Relaxed structures from a DFT study of the Mo-terminated A15 Mo3Al(001) / 8.2 O atoms per nm² / AlMo2-terminated A15 Mo3Al(001) junction

They can include metastable forms and reference structures, such as a clean host or a free molecule. Learned potentials proposed many of the starting structures, and made any amorphous part.

One of the parted halves (Al12Mo39O4), relaxed in r2SCAN with the first 15 atoms held:
55
Lattice="6.9949 0 0 -3.4975 10.4924 0 0 0 33" pbc="T T F"
Mo 1.696 1.882 23.041
Mo 5.194 5.379 23.041
Mo 1.696 8.877 23.041
Al 3.445 0.133 24.278
Mo 6.068 1.008 24.278
Mo 4.319 2.756 24.278
Al -0.052 3.631 24.278
Mo 2.571 4.505 24.278
Mo 0.822 6.254 24.278
Al 3.445 7.128 24.278
Mo -0.927 8.002 24.278
Mo -2.676 9.751 24.278
Mo 1.696 1.882 25.514
Mo 5.194 5.379 25.514
Mo 1.696 8.877 25.514
O 0.173 1.679 15.228
O 3.596 9.102 15.23
O -0.263 8.625 15.307
Al 1.942 1.775 15.482
O 2.192 3.541 15.532
Al -1.599 5.285 15.576
Mo 1.68 8.888 15.656
Mo -0.03 0.188 16.622
Mo -0.042 7.092 16.684
Mo -0.834 2.725 16.805
Al 3.536 3.625 16.775
Mo 4.244 8.012 16.834
Mo 0.818 4.555 16.858
Mo -0.861 9.799 16.884
Mo 2.517 6.331 17.031
Mo 4.361 0.996 17.057
Mo 5.161 5.402 18.118
Mo 1.708 8.881 18.085
Mo 1.702 1.863 18.165
Mo 6.073 1.006 19.336
Mo 4.323 2.767 19.346
Al -0.064 3.642 19.301
Mo 2.579 4.496 19.309
Mo -0.917 8.005 19.293
Mo -2.686 9.752 19.279
Al 3.439 0.119 19.396
Mo 0.826 6.261 19.352
Al 3.457 7.149 19.388
Mo 1.684 1.883 20.54
Mo 5.198 5.381 20.533
Mo 1.689 8.871 20.57
Al 6.937 0.13 21.82
Mo 4.314 1.021 21.828
Mo 6.066 2.764 21.819
Al 3.442 3.637 21.815
Mo 0.826 4.502 21.815
Mo 2.578 6.246 21.834
Al -0.054 7.131 21.827
Mo 4.327 8.001 21.834
Mo -0.937 9.757 21.834

One of the parted halves (Al13Mo33O), relaxed in r2SCAN with the first 21 atoms held:
47
Lattice="6.9949 0 0 -3.4975 10.4924 0 0 0 33" pbc="T T F"
Al 0 0 6.5
Mo 4.372 0.874 6.5
Mo -0.874 2.623 6.5
Al 3.497 3.497 6.5
Mo 0.874 4.372 6.5
Mo 2.623 6.121 6.5
Al 0 6.995 6.5
Mo -2.623 7.869 6.5
Mo -0.874 9.618 6.5
Mo 1.749 1.749 7.737
Mo -1.749 5.246 7.737
Mo 1.749 8.744 7.737
Al 3.497 0 8.973
Mo 6.121 0.874 8.973
Mo 4.372 2.623 8.973
Al 0 3.497 8.973
Mo 2.623 4.372 8.973
Mo 0.874 6.121 8.973
Al 3.497 6.995 8.973
Mo -0.874 7.869 8.973
Mo -2.623 9.618 8.973
Mo 1.751 1.751 10.224
Mo -1.747 5.248 10.202
Mo 1.752 8.746 10.221
Al 0.011 0.007 11.389
Mo -0.877 2.636 11.448
Al 3.478 3.492 11.396
Mo 0.864 4.377 11.432
Mo 2.626 6.124 11.439
Al 0.007 7.004 11.41
Mo 4.371 7.861 11.438
Mo 4.36 0.863 11.506
Mo -0.865 9.621 11.457
Mo 5.207 5.225 12.637
Mo 1.801 1.731 12.785
Mo 1.728 8.759 12.777
Mo -2.585 9.631 13.731
Mo 6.137 0.826 13.773
Mo 4.35 2.644 13.805
Mo 2.645 4.44 13.781
Mo 0.869 6.084 13.775
Mo -0.911 7.887 13.778
Al 0.034 3.486 13.911
Al 3.465 7.044 13.984
Al -0.006 10.467 14.152
O 4.624 1.073 15.11
Al -1.529 5.477 15.161

One of the parted halves (Al11Mo39O5), relaxed in r2SCAN with the first 15 atoms held:
55
Lattice="6.9949 0 0 -3.4975 10.4924 0 0 0 33" pbc="T T F"
Mo 1.696 1.882 23.041
Mo 5.194 5.379 23.041
Mo 1.696 8.877 23.041
Al 3.445 0.133 24.278
Mo 6.068 1.008 24.278
Mo 4.319 2.756 24.278
Al -0.052 3.631 24.278
Mo 2.571 4.505 24.278
Mo 0.822 6.254 24.278
Al 3.445 7.128 24.278
Mo -0.927 8.002 24.278
Mo -2.676 9.751 24.278
Mo 1.696 1.882 25.514
Mo 5.194 5.379 25.514
Mo 1.696 8.877 25.514
O 0.804 0.905 14.785
O 3.572 0.062 15.331
O 2.896 7.698 15.32
Al 2.357 1.449 15.418
O 0.855 5.773 15.531
Mo 1.569 9.055 15.674
O -1.813 6.442 16.159
Mo 0.089 0.339 16.419
Mo -0.034 7.121 16.698
Al 3.412 3.584 16.811
Mo 2.419 6.301 16.804
Mo -2.701 8.119 16.887
Mo 0.83 4.4 17
Mo -0.947 9.683 17.04
Mo 4.461 1.042 17.066
Mo 6.044 2.768 17.099
Mo 5.162 5.374 17.946
Mo 1.653 1.845 18.045
Mo 1.741 8.918 18.109
Mo 2.565 4.506 19.317
Mo 0.827 6.273 19.317
Al 3.455 7.115 19.287
Mo -2.689 9.751 19.339
Al 3.438 0.14 19.383
Mo 6.075 0.996 19.375
Mo 4.315 2.762 19.37
Al -0.063 3.648 19.417
Mo -0.913 7.997 19.357
Mo 1.692 1.88 20.536
Mo 5.18 5.389 20.507
Mo 1.691 8.872 20.576
Al 6.945 0.132 21.842
Mo 4.316 1.011 21.836
Al 3.444 3.639 21.825
Mo 0.83 4.503 21.832
Mo 2.581 6.254 21.81
Al -0.053 7.116 21.834
Mo 4.319 8 21.821
Mo -0.931 9.745 21.831
Mo 6.062 2.761 21.851
